Relaxed point defects in Ta5N6 (P63/mcm)

Each is one defect in a periodic cell, named by the atoms that it adds and removes. Nearby atoms may have rearranged, and its site needn't be the most stable one. Unless it was free, the lattice is the bulk crystal's, which may come from another functional.

Dy in place of one Ta atom (DyN48Ta39), relaxed in r2SCAN:
88
Lattice="-10.3705 0 0 5.1852 -8.9811 0 0 0 10.4211" pbc="T T T"
Ta -2.572 -7.496 0
Ta 2.572 -7.496 0
Dy -5.185 -5.987 0
Ta 0 -5.986 0
Ta -5.185 -2.97 0
Ta 0 -2.994 0
Ta -7.779 -1.498 0
Ta -2.591 -1.498 0
N -4.219 -7.501 1.338
N 0.876 -7.452 1.275
N 3.391 -6.067 1.338
N -1.705 -6.026 1.27
N 0.819 -4.493 1.266
N -4.357 -4.394 1.338
N -6.892 -2.954 1.27
N -1.708 -2.953 1.266
N -9.482 -1.535 1.266
N -4.299 -1.523 1.275
N -6.947 -0.006 1.275
N -1.774 -0.001 1.27
Ta -0.838 -7.527 2.615
Ta 4.351 -7.535 2.625
Ta 1.733 -5.952 2.626
Ta -3.428 -5.936 2.625
Ta -6.109 -4.491 2.625
Ta -0.917 -4.49 2.608
Ta -3.429 -3.015 2.626
Ta 1.754 -3.039 2.608
Ta -6.025 -1.452 2.615
Ta -0.837 -1.452 2.608
Ta -8.675 -0.014 2.626
Ta -3.507 -0.001 2.615
N 0.816 -4.486 3.949
N -1.701 -2.954 3.949
N 0.885 -1.541 3.949
N -4.297 -7.454 3.96
N 0.877 -7.457 3.958
N -1.705 -6.018 3.954
N 3.471 -6.024 3.96
N -4.359 -4.484 3.96
N -6.898 -2.958 3.954
N -4.303 -1.521 3.958
N -6.944 -0.003 3.958
N -1.766 -0.004 3.954
Ta -2.59 -7.486 5.211
Ta 2.59 -7.486 5.211
Ta -5.185 -5.987 5.211
Ta 0 -5.987 5.211
Ta -5.185 -2.991 5.211
Ta 0 -2.994 5.211
Ta -7.778 -1.497 5.211
Ta -2.592 -1.497 5.211
N -0.877 -7.457 6.463
N 4.297 -7.454 6.461
N -3.471 -6.024 6.461
N 1.705 -6.018 6.467
N -6.011 -4.484 6.461
N -0.816 -4.486 6.472
N -3.472 -2.958 6.467
N 1.701 -2.954 6.472
N -6.067 -1.521 6.463
N -0.885 -1.541 6.472
N -8.604 -0.004 6.467
N -3.427 -0.003 6.463
Ta -4.351 -7.535 7.796
Ta 0.838 -7.527 7.806
Ta -1.733 -5.952 7.795
Ta 3.428 -5.936 7.796
Ta -4.262 -4.491 7.796
Ta 0.917 -4.49 7.814
Ta -6.942 -3.015 7.795
Ta -1.754 -3.039 7.814
Ta -4.345 -1.452 7.806
Ta 0.837 -1.452 7.814
Ta -6.863 -0.001 7.806
Ta -1.695 -0.014 7.795
N -0.876 -7.452 9.146
N 4.219 -7.501 9.083
N -3.391 -6.067 9.083
N -6.013 -4.394 9.083
N -6.071 -1.523 9.146
N -3.423 -0.006 9.146
N 1.705 -6.026 9.151
N -0.819 -4.493 9.155
N -8.663 -2.953 9.155
N -3.479 -2.954 9.151
N -0.889 -1.535 9.155
N -8.597 -0.001 9.151

Dy in place of one N atom (DyN47Ta40), relaxed in r2SCAN:
88
Lattice="-10.3705 0 0 5.1852 -8.9811 0 0 0 10.4211" pbc="T T T"
Ta 2.622 -7.477 0.027
Ta 0.019 -5.988 0.042
Ta -5.166 -2.993 0.042
Ta -2.563 -1.504 0.027
N -4.274 -7.447 1.246
N -4.322 -4.506 1.24
N 0.863 -4.475 1.24
N -9.459 -1.534 1.246
N 0.909 -7.453 1.277
N -6.861 -6.016 1.261
N -1.682 -6.03 1.266
N -6.868 -2.951 1.266
N -1.675 -2.965 1.261
N -4.276 -1.528 1.277
N -6.89 0 1.253
N -1.74 0 1.268
Ta -5.994 -7.513 2.572
Ta -0.805 -7.529 2.609
Ta -3.39 -5.949 2.587
Ta 1.79 -5.943 2.599
Ta -6.058 -4.495 2.584
Ta -0.873 -4.486 2.584
Ta -8.575 -3.032 2.587
Ta -3.395 -3.038 2.599
Ta -5.99 -1.452 2.609
Ta -0.808 -1.468 2.572
Ta -8.633 0 2.56
Ta -3.473 0 2.609
N -4.229 -7.391 3.908
N -1.677 -6.034 3.929
N -4.3 -4.479 3.878
N 0.885 -4.502 3.878
N -6.862 -2.947 3.929
N -9.414 -1.59 3.908
N -6.931 0 3.924
N -1.802 0 3.949
N 0.897 -7.437 3.952
N -6.857 -6.032 3.952
N -1.672 -2.949 3.952
N -4.289 -1.544 3.952
Ta 2.511 -7.397 5.223
Ta -0.06 -5.897 5.195
Ta -5.127 -5.827 5.233
Ta 0.058 -3.154 5.233
Ta -5.245 -3.084 5.195
Ta -2.675 -1.584 5.223
Dy -10.311 0 5.29
Ta -2.529 -7.576 5.356
Ta -7.715 -1.405 5.356
N -6.117 -7.363 6.537
N -0.82 -7.412 6.517
N -3.479 -5.978 6.512
N 1.702 -6.015 6.507
N -3.483 -2.966 6.507
N 1.706 -3.003 6.512
N -6.006 -1.569 6.517
N -0.932 -1.618 6.537
N -3.374 0 6.493
N -6.037 -4.492 6.565
N -0.852 -4.489 6.565
Ta 0.853 -7.532 7.85
Ta -1.738 -5.941 7.848
Ta -6.923 -3.04 7.848
Ta -4.332 -1.449 7.85
Ta -6.827 0 7.755
Ta -4.345 -7.463 7.888
Ta 3.425 -5.944 7.871
Ta -4.262 -4.474 7.855
Ta 0.923 -4.507 7.855
Ta -1.76 -3.037 7.871
Ta 0.84 -1.518 7.888
Ta -1.689 0 7.892
N -8.568 0 9.104
N 4.278 -7.497 9.199
N -0.874 -7.436 9.172
N -3.402 -5.983 9.193
N 1.718 -6.032 9.193
N -6.006 -4.479 9.202
N -0.821 -4.502 9.202
N -8.587 -2.999 9.193
N -3.468 -2.949 9.193
N -6.059 -1.546 9.172
N -0.907 -1.484 9.199
N -3.422 0 9.198
Ta -2.568 -7.506 10.409
Ta -5.156 -6.011 10.364
Ta 0.029 -2.97 10.364
Ta -7.753 -1.475 10.409
